Relaxed structures from a DFT study of these cases:
- HfCl4 adsorbed on a full inhibitor layer of trimethoxy(propyl)silane (bound by Si(nPr)(OMe)3 → SiC6H15O3* + ½ H2; 1.8 per nm²) on bare Pt(111)
- the reaction HfCl4 → HfCl3* + Cl* at a full inhibitor layer of trimethoxy(propyl)silane (bound by Si(nPr)(OMe)3 → SiC6H15O3* + ½ H2; 1.8 per nm²) on bare Pt(111)
- HfCl4 adsorbed on a full inhibitor layer of trimethoxy(propyl)silane (bound by Si(nPr)(OMe)3 → SiC6H15O3* + ½ H2; 1.8 per nm²), less one molecule per cell, on bare Pt(111)

They can include metastable forms and reference structures, such as a clean host or a free molecule. Learned potentials proposed many of the starting structures, and made any amorphous part.

A slab (C18Cl4H45HfO9Pt100Si3), relaxed in r2SCAN+rVV10 with the first 50 atoms held:
180
Lattice="13.878 0 0 -6.939 12.0187 0 0 0 27.5" pbc="T T F"
Pt 0 1.602 6
Pt 2.776 1.602 6
Pt 5.551 1.602 6
Pt 8.327 1.602 6
Pt 11.102 1.602 6
Pt -1.388 4.006 6
Pt 1.388 4.006 6
Pt 4.163 4.006 6
Pt 6.939 4.006 6
Pt 9.715 4.006 6
Pt -2.776 6.41 6
Pt 0 6.41 6
Pt 2.776 6.41 6
Pt 5.551 6.41 6
Pt 8.327 6.41 6
Pt -4.163 8.814 6
Pt -1.388 8.814 6
Pt 1.388 8.814 6
Pt 4.163 8.814 6
Pt 6.939 8.814 6
Pt -5.551 11.217 6
Pt -2.776 11.217 6
Pt 0 11.217 6
Pt 2.776 11.217 6
Pt 5.551 11.217 6
Pt 1.388 0.801 8.266
Pt 4.163 0.801 8.266
Pt 6.939 0.801 8.266
Pt 9.715 0.801 8.266
Pt 12.49 0.801 8.266
Pt 0 3.205 8.266
Pt 2.776 3.205 8.266
Pt 5.551 3.205 8.266
Pt 8.327 3.205 8.266
Pt 11.102 3.205 8.266
Pt -1.388 5.609 8.266
Pt 1.388 5.609 8.266
Pt 4.163 5.609 8.266
Pt 6.939 5.609 8.266
Pt 9.715 5.609 8.266
Pt -2.776 8.012 8.266
Pt 0 8.012 8.266
Pt 2.776 8.012 8.266
Pt 5.551 8.012 8.266
Pt 8.327 8.012 8.266
Pt -4.163 10.416 8.266
Pt -1.388 10.416 8.266
Pt 1.388 10.416 8.266
Pt 4.163 10.416 8.266
Pt 6.939 10.416 8.266
Pt 2.767 0.025 10.546
Pt 5.545 0.005 10.496
Pt -1.383 2.4 10.489
Pt 1.403 2.38 10.535
Pt 6.925 2.394 10.491
Pt 9.731 2.403 10.494
Pt -2.777 4.829 10.529
Pt 0.008 4.805 10.499
Pt 2.789 4.803 10.503
Pt 5.542 4.799 10.499
Pt 8.321 4.804 10.491
Pt 1.373 7.201 10.5
Pt 4.173 7.23 10.485
Pt 6.956 7.218 10.486
Pt -5.533 9.621 10.496
Pt -2.769 9.624 10.523
Pt -0.017 9.604 10.508
Pt 2.783 9.624 10.51
Pt 5.562 9.636 10.544
Pt 1.411 12.008 10.507
Pt 6.919 12.001 10.541
Pt 4.134 2.391 10.557
Pt -4.14 7.207 10.552
Pt -1.405 7.202 10.567
Pt 4.179 12.007 10.572
Pt -0.003 1.602 12.758
Pt 5.549 1.612 12.787
Pt 8.315 1.617 12.755
Pt 11.097 1.612 12.797
Pt -1.393 3.993 12.756
Pt 1.389 4.022 12.759
Pt 4.175 4.015 12.796
Pt 6.949 4.006 12.774
Pt 9.703 4.001 12.768
Pt 0.005 6.403 12.807
Pt 2.8 6.412 12.758
Pt 5.564 6.416 12.761
Pt 8.313 6.402 12.779
Pt -4.182 8.83 12.795
Pt -1.392 8.835 12.828
Pt 1.395 8.815 12.751
Pt 4.165 8.789 12.782
Pt 6.949 8.8 12.776
Pt -5.538 11.221 12.786
Pt -2.784 11.238 12.799
Pt -0.023 11.24 12.763
Pt 2.754 11.214 12.835
Pt -2.814 6.4 12.992
Pt 5.559 11.187 13.003
Pt 2.78 1.626 13.065
H 0.428 1.966 14.845
H 6.672 0.787 15.136
C -2.794 6.152 15.069
H 6.978 9.493 15.146
C 5.699 11.231 15.091
C 2.549 1.633 15.151
H -2.48 5.101 15.159
H 8.954 5.836 15.192
O -0.002 6.399 15.209
H -4.539 8.375 15.221
H 4.546 8.64 15.153
O -1.295 8.732 15.245
O 2.757 11.277 15.178
H 6.478 11.989 15.222
H 0.973 10.287 15.261
H 2.583 0.568 15.414
H 9.49 2.817 15.351
O 4.315 3.907 15.389
H 6.088 4.964 15.389
H 1.673 7.616 15.411
O 11.116 1.545 15.485
H 6.793 2.53 15.486
H 1.947 5.867 15.516
C 1.201 2.219 15.606
H 1.219 3.318 15.589
Si -1.391 7.157 15.721
H -2.846 10.055 15.656
H -1.206 10.729 15.702
H 4.63 5.888 15.796
C 9.743 6.32 15.79
C 1.272 6.677 15.803
C 6.18 9.941 15.761
Si 4.144 11.948 15.792
C 6.592 1.547 15.915
C 5.146 4.939 15.945
C 1.792 10.532 15.94
Si 3.943 2.462 16.022
C -1.817 9.866 15.965
C 10.207 2.461 16.099
C 9.329 7.745 16.123
C 5.123 8.889 16.06
H 2.241 9.612 16.316
H 5.591 7.965 16.409
O 5.25 1.508 16.467
H 10.78 3.312 16.474
H 8.314 7.772 16.524
H 7.286 1.346 16.728
H 9.791 5.738 16.723
H 6.677 10.222 16.703
H 4.426 9.228 16.831
H 1.432 11.127 16.779
H 0.618 0.602 16.922
C 0.675 1.692 16.937
H 9.67 1.998 16.933
H 1.174 6.736 16.891
H -3.887 8.199 16.865
H 5.345 4.759 17.002
H -1.767 9.683 17.037
H -0.329 2.088 17.11
H 2.519 4.499 17.426
O -1.339 7.23 17.352
O 3.932 11.696 17.391
O 3.596 2.741 17.663
H -0.804 5.245 17.741
H 1.306 1.951 17.785
Cl -3.639 11.678 18.093
C 2.969 3.909 18.224
C -1.37 6.075 18.181
H -2.4 5.748 18.347
H 11.695 1.287 18.421
H 5.723 11.814 18.445
C 11.644 0.195 18.462
Hf 4.952 1.292 18.744
H 3.728 4.493 18.745
Cl 6.468 3.178 18.833
H 2.207 3.587 18.931
Cl -0.275 11.714 19.022
H -0.928 6.335 19.142
H 4.224 11.921 19.393
Cl 3.975 1.746 20.817

A slab (C18Cl4H45HfO9Pt100Si3), relaxed in r2SCAN+rVV10 with the first 50 atoms held:
180
Lattice="13.878 0 0 -6.939 12.0187 0 0 0 27.5" pbc="T T F"
Pt 0 1.602 6
Pt 2.776 1.602 6
Pt 5.551 1.602 6
Pt 8.327 1.602 6
Pt 11.102 1.602 6
Pt -1.388 4.006 6
Pt 1.388 4.006 6
Pt 4.163 4.006 6
Pt 6.939 4.006 6
Pt 9.715 4.006 6
Pt -2.776 6.41 6
Pt 0 6.41 6
Pt 2.776 6.41 6
Pt 5.551 6.41 6
Pt 8.327 6.41 6
Pt -4.163 8.814 6
Pt -1.388 8.814 6
Pt 1.388 8.814 6
Pt 4.163 8.814 6
Pt 6.939 8.814 6
Pt -5.551 11.217 6
Pt -2.776 11.217 6
Pt 0 11.217 6
Pt 2.776 11.217 6
Pt 5.551 11.217 6
Pt 1.388 0.801 8.266
Pt 4.163 0.801 8.266
Pt 6.939 0.801 8.266
Pt 9.715 0.801 8.266
Pt 12.49 0.801 8.266
Pt 0 3.205 8.266
Pt 2.776 3.205 8.266
Pt 5.551 3.205 8.266
Pt 8.327 3.205 8.266
Pt 11.102 3.205 8.266
Pt -1.388 5.609 8.266
Pt 1.388 5.609 8.266
Pt 4.163 5.609 8.266
Pt 6.939 5.609 8.266
Pt 9.715 5.609 8.266
Pt -2.776 8.012 8.266
Pt 0 8.012 8.266
Pt 2.776 8.012 8.266
Pt 5.551 8.012 8.266
Pt 8.327 8.012 8.266
Pt -4.163 10.416 8.266
Pt -1.388 10.416 8.266
Pt 1.388 10.416 8.266
Pt 4.163 10.416 8.266
Pt 6.939 10.416 8.266
Pt 2.768 0.025 10.545
Pt 5.547 0.004 10.495
Pt -1.381 2.4 10.489
Pt 1.403 2.379 10.536
Pt 6.926 2.394 10.49
Pt 9.733 2.403 10.493
Pt -2.775 4.829 10.529
Pt 0.01 4.805 10.5
Pt 2.789 4.802 10.503
Pt 5.542 4.798 10.499
Pt 8.322 4.802 10.491
Pt 1.375 7.2 10.499
Pt 4.174 7.229 10.486
Pt 6.957 7.216 10.486
Pt -5.532 9.62 10.496
Pt -2.768 9.623 10.522
Pt -0.015 9.602 10.507
Pt 2.785 9.623 10.509
Pt 5.564 9.635 10.544
Pt 1.413 12.007 10.505
Pt 6.919 12.001 10.542
Pt 4.134 2.39 10.556
Pt -4.138 7.206 10.551
Pt -1.403 7.201 10.567
Pt 4.18 12.006 10.572
Pt 1.402 8.813 12.749
Pt 0.001 1.6 12.759
Pt 5.553 1.611 12.785
Pt 8.319 1.616 12.753
Pt 11.101 1.611 12.796
Pt -1.39 3.991 12.756
Pt 1.393 4.019 12.76
Pt 4.178 4.012 12.797
Pt 6.952 4.004 12.774
Pt 9.707 4 12.765
Pt 0.01 6.4 12.806
Pt 2.804 6.409 12.758
Pt 5.567 6.412 12.762
Pt 8.315 6.399 12.777
Pt -4.18 8.828 12.793
Pt -1.386 8.831 12.825
Pt 4.17 8.787 12.782
Pt 6.952 8.797 12.774
Pt -5.535 11.22 12.784
Pt -2.78 11.237 12.794
Pt -0.018 11.239 12.758
Pt 2.76 11.214 12.834
Pt -2.811 6.399 12.992
Pt 5.562 11.186 13.006
Pt 2.785 1.624 13.065
H 0.44 1.956 14.853
H 6.698 0.762 15.149
C -2.785 6.152 15.069
C 5.695 11.237 15.094
C 2.562 1.623 15.152
H -2.463 5.103 15.155
H 8.968 5.814 15.212
O 0.002 6.399 15.206
H -4.554 8.356 15.216
H 4.603 8.616 15.151
O -1.286 8.737 15.219
H 7.012 9.53 15.167
H 0.981 10.244 15.248
O 2.742 11.277 15.175
H 6.461 12.009 15.222
H 9.4 2.715 15.349
H 2.598 0.556 15.409
O 4.323 3.899 15.394
H 6.063 5.006 15.37
H 1.716 7.558 15.414
O 11.099 1.538 15.494
H 6.796 2.515 15.454
H 1.928 5.802 15.535
C 1.214 2.205 15.614
H 1.231 3.304 15.604
H -1.226 10.743 15.632
Si -1.383 7.165 15.713
H -2.852 10.035 15.66
C 9.758 6.311 15.798
C 1.279 6.637 15.81
C 6.197 9.96 15.772
Si 4.133 11.941 15.793
C 6.61 1.54 15.909
H 4.594 5.878 15.85
C -1.809 9.874 15.935
C 1.805 10.483 15.923
Si 3.957 2.451 16.024
C 5.141 4.939 15.954
C 10.162 2.44 16.088
C 9.333 7.734 16.124
C 5.162 8.884 16.064
H 2.279 9.559 16.256
H 10.701 3.34 16.389
H 5.647 7.974 16.424
O 5.268 1.499 16.464
H 8.324 7.755 16.541
H 7.308 1.368 16.725
H 9.822 5.737 16.735
H 6.676 10.255 16.719
H 4.448 9.211 16.823
H 1.446 11.04 16.788
H 0.633 0.578 16.917
C 0.695 1.668 16.944
H 1.173 6.707 16.896
H -3.876 8.202 16.851
H 9.683 1.998 16.967
H 5.379 4.735 16.999
H -1.716 9.712 17.008
H -0.306 2.066 17.128
O -1.332 7.267 17.341
H 2.472 4.441 17.45
O 3.919 11.679 17.39
O 3.615 2.722 17.668
H -1.225 5.207 17.706
H 1.334 1.914 17.788
Cl -3.603 11.659 18.095
C 2.978 3.881 18.236
C -1.469 6.15 18.209
H 11.702 1.262 18.418
H 5.711 11.777 18.445
C 11.638 0.171 18.461
H -2.492 6.094 18.587
Hf 4.983 1.279 18.741
H 3.74 4.499 18.711
Cl 6.494 3.171 18.83
H 2.26 3.549 18.983
Cl -0.233 11.711 19.012
H -0.792 6.284 19.053
H 4.214 11.904 19.393
Cl 4.009 1.717 20.82

A slab (C18H45O9Pt100Si3), relaxed in r2SCAN+rVV10 with the first 50 atoms held:
175
Lattice="13.878 0 0 -6.939 12.0187 0 0 0 27.5" pbc="T T F"
Pt 0 1.602 6
Pt 2.776 1.602 6
Pt 5.551 1.602 6
Pt 8.327 1.602 6
Pt 11.102 1.602 6
Pt -1.388 4.006 6
Pt 1.388 4.006 6
Pt 4.163 4.006 6
Pt 6.939 4.006 6
Pt 9.715 4.006 6
Pt -2.776 6.41 6
Pt 0 6.41 6
Pt 2.776 6.41 6
Pt 5.551 6.41 6
Pt 8.327 6.41 6
Pt -4.163 8.814 6
Pt -1.388 8.814 6
Pt 1.388 8.814 6
Pt 4.163 8.814 6
Pt 6.939 8.814 6
Pt -5.551 11.217 6
Pt -2.776 11.217 6
Pt 0 11.217 6
Pt 2.776 11.217 6
Pt 5.551 11.217 6
Pt 1.388 0.801 8.266
Pt 4.163 0.801 8.266
Pt 6.939 0.801 8.266
Pt 9.715 0.801 8.266
Pt 12.49 0.801 8.266
Pt 0 3.205 8.266
Pt 2.776 3.205 8.266
Pt 5.551 3.205 8.266
Pt 8.327 3.205 8.266
Pt 11.102 3.205 8.266
Pt -1.388 5.609 8.266
Pt 1.388 5.609 8.266
Pt 4.163 5.609 8.266
Pt 6.939 5.609 8.266
Pt 9.715 5.609 8.266
Pt -2.776 8.012 8.266
Pt 0 8.012 8.266
Pt 2.776 8.012 8.266
Pt 5.551 8.012 8.266
Pt 8.327 8.012 8.266
Pt -4.163 10.416 8.266
Pt -1.388 10.416 8.266
Pt 1.388 10.416 8.266
Pt 4.163 10.416 8.266
Pt 6.939 10.416 8.266
Pt 2.761 0.03 10.523
Pt 5.553 0.013 10.496
Pt -1.383 2.413 10.501
Pt 1.402 2.394 10.542
Pt 6.934 2.392 10.503
Pt 9.74 2.407 10.495
Pt -2.767 4.839 10.543
Pt 0.007 4.803 10.499
Pt 2.787 4.801 10.515
Pt 5.541 4.796 10.505
Pt 8.329 4.803 10.488
Pt -4.139 7.205 10.55
Pt 1.376 7.196 10.496
Pt 4.162 7.22 10.493
Pt 6.951 7.211 10.479
Pt -5.534 9.619 10.489
Pt -2.77 9.62 10.507
Pt -0.013 9.598 10.502
Pt 2.779 9.617 10.506
Pt 5.559 9.633 10.539
Pt 1.425 12.01 10.5
Pt 6.918 12.009 10.541
Pt 4.15 2.395 10.567
Pt -1.407 7.209 10.573
Pt 4.189 12.005 10.575
Pt -2.788 11.231 12.744
Pt 0.011 11.226 12.734
Pt -0.004 1.607 12.77
Pt 5.574 1.605 12.811
Pt 8.348 1.608 12.764
Pt 11.119 1.607 12.801
Pt -1.384 4.015 12.793
Pt 1.367 4.037 12.786
Pt 4.161 4.032 12.814
Pt 6.961 4.012 12.766
Pt 9.721 4.007 12.767
Pt 0.009 6.404 12.806
Pt 2.774 6.422 12.79
Pt 5.556 6.419 12.758
Pt 8.314 6.409 12.767
Pt -4.185 8.823 12.791
Pt -1.39 8.807 12.822
Pt 1.393 8.794 12.756
Pt 4.172 8.787 12.779
Pt 6.953 8.792 12.761
Pt -5.534 11.217 12.773
Pt 2.776 11.204 12.827
Pt 2.761 1.626 12.998
Pt -2.795 6.414 13.026
Pt 5.584 11.166 13.019
H 0.55 1.985 15.024
C 2.687 1.577 15.084
C -2.859 6.348 15.104
O -1.454 8.978 15.134
C 5.803 11.189 15.102
H 13.408 0.036 15.209
H 9.523 4.801 15.159
H 5.143 8.412 15.174
H 7.374 9.705 15.198
H -0.533 10.817 15.179
H 2.722 0.499 15.301
O 5.531 1.494 15.325
O 4.258 3.948 15.31
H 6.094 4.921 15.298
H 8.865 6.414 15.349
O 2.801 11.07 15.279
H 9.419 2.53 15.394
H -2.043 5.652 15.351
H 1.28 9.706 15.357
H 7.501 0.959 15.466
O 11.106 1.353 15.487
H -2.279 10.867 15.456
C 9.702 5.768 15.648
C 1.408 2.16 15.699
H 4.68 5.908 15.719
H 2.879 9.018 15.655
C -1.364 10.309 15.675
Si 4.205 2.363 15.777
H 7.181 2.665 15.827
H 1.476 3.253 15.773
C 2.238 9.881 15.849
C 6.49 10.002 15.781
Si 4.203 11.768 15.818
C 5.148 4.931 15.851
Si -2.506 7.957 15.945
C 6.807 1.645 15.957
C 10.221 2.284 16.095
C 5.64 8.777 16.082
H 10.788 3.189 16.313
O -3.904 8.723 16.256
H 6.266 7.962 16.457
H 6.893 10.378 16.733
H -0.204 6.494 16.758
H 4.877 8.995 16.834
H -1.188 10.26 16.755
H 0.822 0.473 16.917
H 5.336 4.746 16.911
H 2.101 10.021 16.924
H -4.333 10.644 16.864
H 6.723 1.41 17.021
C 1.077 1.527 17.049
H 9.795 1.885 17.022
C 9.674 5.577 17.167
H 0.258 8.144 17.213
C -4.176 9.65 17.292
O 4.313 2.36 17.418
O -1.771 7.726 17.401
O 4.064 11.542 17.442
H 0.223 2.026 17.512
H 8.795 4.993 17.454
H 10.563 5.048 17.523
C -0.412 7.313 17.457
H 1.919 1.569 17.74
H 9.632 6.53 17.696
H 3.092 4.015 17.802
H -5.092 9.343 17.803
H -3.364 9.693 18.022
H 12.022 1.163 18.224
C 3.735 3.291 18.315
C 11.865 0.095 18.408
H 5.901 11.617 18.415
H -0.2 6.973 18.471
H 4.526 3.834 18.838
H 3.137 2.759 19.058
H 4.464 11.992 19.389

A slab (C18Cl4H45HfO9Pt100Si3), relaxed in r2SCAN+rVV10 with the first 50 atoms held:
180
Lattice="13.878 0 0 -6.939 12.0187 0 0 0 27.5" pbc="T T F"
Pt 0 1.602 6
Pt 2.776 1.602 6
Pt 5.551 1.602 6
Pt 8.327 1.602 6
Pt 11.102 1.602 6
Pt -1.388 4.006 6
Pt 1.388 4.006 6
Pt 4.163 4.006 6
Pt 6.939 4.006 6
Pt 9.715 4.006 6
Pt -2.776 6.41 6
Pt 0 6.41 6
Pt 2.776 6.41 6
Pt 5.551 6.41 6
Pt 8.327 6.41 6
Pt -4.163 8.814 6
Pt -1.388 8.814 6
Pt 1.388 8.814 6
Pt 4.163 8.814 6
Pt 6.939 8.814 6
Pt -5.551 11.217 6
Pt -2.776 11.217 6
Pt 0 11.217 6
Pt 2.776 11.217 6
Pt 5.551 11.217 6
Pt 1.388 0.801 8.266
Pt 4.163 0.801 8.266
Pt 6.939 0.801 8.266
Pt 9.715 0.801 8.266
Pt 12.49 0.801 8.266
Pt 0 3.205 8.266
Pt 2.776 3.205 8.266
Pt 5.551 3.205 8.266
Pt 8.327 3.205 8.266
Pt 11.102 3.205 8.266
Pt -1.388 5.609 8.266
Pt 1.388 5.609 8.266
Pt 4.163 5.609 8.266
Pt 6.939 5.609 8.266
Pt 9.715 5.609 8.266
Pt -2.776 8.012 8.266
Pt 0 8.012 8.266
Pt 2.776 8.012 8.266
Pt 5.551 8.012 8.266
Pt 8.327 8.012 8.266
Pt -4.163 10.416 8.266
Pt -1.388 10.416 8.266
Pt 1.388 10.416 8.266
Pt 4.163 10.416 8.266
Pt 6.939 10.416 8.266
Pt 2.762 0.035 10.52
Pt 5.548 0.015 10.499
Pt -1.368 2.414 10.502
Pt 6.928 2.402 10.502
Pt 9.738 2.416 10.48
Pt 2.775 4.787 10.529
Pt 5.525 4.798 10.507
Pt 8.324 4.806 10.484
Pt -4.129 7.192 10.538
Pt 1.372 7.188 10.495
Pt 4.166 7.224 10.482
Pt 6.943 7.217 10.479
Pt -5.536 9.615 10.486
Pt -2.772 9.606 10.503
Pt -0.028 9.593 10.5
Pt 2.778 9.614 10.484
Pt 5.559 9.645 10.541
Pt 1.411 12.015 10.482
Pt 4.192 12.012 10.54
Pt 6.925 12.013 10.529
Pt 1.42 2.401 10.568
Pt 4.156 2.397 10.587
Pt -2.733 4.824 10.587
Pt 0.019 4.783 10.587
Pt -1.379 7.178 10.614
Pt 8.34 1.609 12.739
Pt 1.405 8.842 12.73
Pt -2.786 11.22 12.739
Pt 0.014 11.232 12.732
Pt 0.049 1.585 12.752
Pt 5.558 1.628 12.822
Pt 11.084 1.577 12.76
Pt 6.931 4.03 12.774
Pt 9.688 4.003 12.754
Pt 2.797 6.439 12.766
Pt 5.561 6.422 12.762
Pt 8.301 6.416 12.763
Pt -4.208 8.826 12.789
Pt -1.42 8.834 12.835
Pt 4.163 8.819 12.771
Pt 6.929 8.812 12.758
Pt -5.544 11.212 12.766
Pt 2.769 11.222 12.781
Pt -1.372 3.969 12.876
Pt 1.441 4.011 12.943
Pt 4.174 4.053 12.9
Pt -0.004 6.441 12.87
Pt -2.85 6.432 13.028
Pt 5.54 11.221 13.034
Pt 2.815 1.594 13.068
H 6.379 8.67 14.876
C 2.857 1.32 15.147
Cl -1.414 3.352 15.133
H 9.503 4.731 15.081
Hf 2.678 5.079 15.141
C -2.954 6.344 15.108
O -1.536 8.91 15.149
C 5.672 11.425 15.108
H 3.016 0.232 15.244
H 12.862 0.473 15.204
H 0.742 1.128 15.205
O 5.699 1.457 15.194
Cl 0.519 6.424 15.19
H -0.524 10.692 15.186
H -6.131 10.804 15.247
H -2.124 5.664 15.327
H 7.567 0.612 15.363
H 8.766 6.305 15.374
H 1.319 9.278 15.356
H 7.539 2.379 15.452
H 1.255 2.711 15.643
C 9.64 5.685 15.621
O 3.213 10.014 15.587
H -2.243 10.806 15.622
C -1.335 10.206 15.73
O 10.078 0.651 15.803
C 7.019 1.467 15.758
C 1.509 1.656 15.779
H 6.067 4.929 15.759
Cl 3.949 6.967 15.795
C 6.79 10.614 15.763
Si 4.349 2.059 15.93
O 4.37 3.742 15.878
C 6.565 9.12 15.869
Si -2.596 7.922 15.998
Si 4.06 11.336 16.025
H 9.746 2.635 16.137
C 1.957 9.675 16.153
H 7.429 8.605 16.287
O -3.927 8.827 16.291
C 5.525 4.371 16.523
H 5.681 8.88 16.46
H 1.47 10.549 16.599
C 10.046 1.752 16.702
H 6.963 1.412 16.847
H -1.071 10.095 16.786
H 6.909 11.026 16.775
H 2.083 8.897 16.911
H 6.154 3.601 16.962
H 11.024 1.947 17.145
C 9.657 5.374 17.119
C 1.37 1.299 17.255
H 5.157 5.029 17.305
H 1.63 0.253 17.431
Cl 1.926 4.629 17.402
H 10.512 4.741 17.37
H 8.746 4.84 17.404
H -5.014 10.108 17.446
H 9.332 1.561 17.51
O 4.532 1.805 17.532
H -1.101 5.795 17.46
O -1.962 7.701 17.484
H 0.333 1.446 17.57
C -4.316 9.281 17.579
O 4.33 11.337 17.647
H 9.719 6.278 17.729
H -3.062 11.859 17.762
H 2.002 1.924 17.883
C -1.061 6.737 18.01
H -0.036 7.111 17.967
H 5.598 0.118 18.107
H -4.818 8.487 18.139
H 4.171 9.311 18.117
C 4.594 0.548 18.183
H -3.457 9.617 18.164
C 4.617 10.239 18.489
H 5.698 10.091 18.579
H -1.333 6.556 19.051
H 4.356 0.701 19.236
H 4.212 10.452 19.48

A slab (C18Cl4H45HfO9Pt100Si3), relaxed in r2SCAN+rVV10 with the first 50 atoms held:
180
Lattice="13.878 0 0 -6.939 12.0187 0 0 0 27.5" pbc="T T F"
Pt 0 1.602 6
Pt 2.776 1.602 6
Pt 5.551 1.602 6
Pt 8.327 1.602 6
Pt 11.102 1.602 6
Pt -1.388 4.006 6
Pt 1.388 4.006 6
Pt 4.163 4.006 6
Pt 6.939 4.006 6
Pt 9.715 4.006 6
Pt -2.776 6.41 6
Pt 0 6.41 6
Pt 2.776 6.41 6
Pt 5.551 6.41 6
Pt 8.327 6.41 6
Pt -4.163 8.814 6
Pt -1.388 8.814 6
Pt 1.388 8.814 6
Pt 4.163 8.814 6
Pt 6.939 8.814 6
Pt -5.551 11.217 6
Pt -2.776 11.217 6
Pt 0 11.217 6
Pt 2.776 11.217 6
Pt 5.551 11.217 6
Pt 1.388 0.801 8.266
Pt 4.163 0.801 8.266
Pt 6.939 0.801 8.266
Pt 9.715 0.801 8.266
Pt 12.49 0.801 8.266
Pt 0 3.205 8.266
Pt 2.776 3.205 8.266
Pt 5.551 3.205 8.266
Pt 8.327 3.205 8.266
Pt 11.102 3.205 8.266
Pt -1.388 5.609 8.266
Pt 1.388 5.609 8.266
Pt 4.163 5.609 8.266
Pt 6.939 5.609 8.266
Pt 9.715 5.609 8.266
Pt -2.776 8.012 8.266
Pt 0 8.012 8.266
Pt 2.776 8.012 8.266
Pt 5.551 8.012 8.266
Pt 8.327 8.012 8.266
Pt -4.163 10.416 8.266
Pt -1.388 10.416 8.266
Pt 1.388 10.416 8.266
Pt 4.163 10.416 8.266
Pt 6.939 10.416 8.266
Pt 2.763 0.033 10.514
Pt 5.55 0.015 10.496
Pt -1.369 2.417 10.502
Pt 6.928 2.402 10.502
Pt 9.74 2.418 10.48
Pt 2.778 4.786 10.532
Pt 5.524 4.795 10.511
Pt 8.323 4.804 10.485
Pt -4.128 7.19 10.537
Pt 1.375 7.185 10.497
Pt 4.165 7.223 10.485
Pt 6.941 7.213 10.479
Pt -5.535 9.611 10.485
Pt -2.768 9.602 10.503
Pt -0.026 9.589 10.498
Pt 2.778 9.614 10.484
Pt 5.558 9.643 10.541
Pt 1.413 12.016 10.479
Pt 4.193 12.011 10.539
Pt 6.924 12.011 10.527
Pt 1.419 2.4 10.564
Pt 4.157 2.398 10.588
Pt -2.734 4.827 10.589
Pt 0.021 4.783 10.585
Pt -1.376 7.176 10.618
Pt 0.042 1.583 12.747
Pt 8.344 1.611 12.737
Pt 1.411 8.837 12.731
Pt -2.785 11.216 12.731
Pt 0.019 11.23 12.722
Pt 5.555 1.63 12.821
Pt 11.088 1.576 12.759
Pt 6.932 4.029 12.779
Pt 9.69 4.005 12.756
Pt 2.801 6.429 12.775
Pt 5.56 6.417 12.764
Pt 8.303 6.414 12.762
Pt -4.206 8.825 12.789
Pt -1.412 8.834 12.84
Pt 4.163 8.815 12.773
Pt 6.929 8.808 12.755
Pt -5.547 11.206 12.758
Pt 2.771 11.22 12.779
Pt -1.374 3.972 12.877
Pt 1.44 4.006 12.937
Pt 4.175 4.049 12.923
Pt 0 6.439 12.872
Pt 2.808 1.586 13.045
Pt -2.847 6.439 13.033
Pt 5.538 11.215 13.031
H 6.387 8.663 14.874
C 2.826 1.277 15.114
Cl -1.434 3.371 15.137
H 9.498 4.775 15.1
Hf 2.691 5.035 15.146
C -2.962 6.39 15.115
O -1.487 8.924 15.146
C 5.674 11.408 15.106
H 2.944 0.184 15.209
H 12.848 0.459 15.208
H 7.566 0.588 15.242
H 0.707 1.155 15.169
O 5.692 1.434 15.151
Cl 0.543 6.396 15.186
H -0.428 10.677 15.197
H -6.12 10.812 15.225
H -2.133 5.709 15.344
H 8.756 6.352 15.366
H 1.361 9.21 15.358
H -2.169 10.857 15.499
H 7.517 2.324 15.573
H 1.264 2.717 15.619
C 9.629 5.736 15.627
O 3.256 9.942 15.614
C 7.002 1.376 15.74
C 1.49 1.653 15.749
C -1.291 10.237 15.698
C 6.809 10.611 15.749
O 10.053 0.581 15.807
H 6.09 4.7 15.759
Cl 4.026 6.882 15.796
Si 4.33 1.947 15.927
C 6.606 9.113 15.861
O 4.316 3.635 15.976
Si -2.588 7.973 15.991
Si 4.068 11.29 16.032
H 9.767 2.584 16.083
H 7.495 8.609 16.242
C 1.998 9.587 16.167
O -3.912 8.891 16.268
H 5.749 8.858 16.484
C 5.514 4.234 16.562
H 1.508 10.447 16.635
C 10.035 1.708 16.675
H 6.913 1.16 16.807
H -1.108 10.163 16.774
H 6.936 11.027 16.759
H 2.125 8.788 16.903
H 6.102 3.457 17.049
H 11.01 1.89 17.13
C 9.633 5.448 17.131
C 1.34 1.291 17.223
H 5.199 4.973 17.292
H 1.713 0.286 17.426
O 4.566 1.421 17.447
Cl 1.902 4.657 17.428
H 10.494 4.831 17.401
H 8.726 4.903 17.409
H -3.557 10.569 17.447
H 0.285 1.334 17.507
H 9.302 1.555 17.474
H -1.087 5.854 17.477
O -1.968 7.75 17.483
C -4.13 9.636 17.46
H -5.19 9.879 17.517
H 9.669 6.363 17.725
O 4.357 11.314 17.651
H 1.873 1.994 17.861
H -0.019 7.194 17.913
C -1.038 6.811 18.001
H 4.219 9.29 18.138
H -3.841 9.061 18.342
C 4.663 10.224 18.497
H 3.853 3.014 18.595
H 5.746 10.084 18.575
C 4.347 2.046 18.704
H -1.271 6.654 19.055
H 5.31 2.182 19.204
H 3.721 1.397 19.317
H 4.269 10.441 19.492
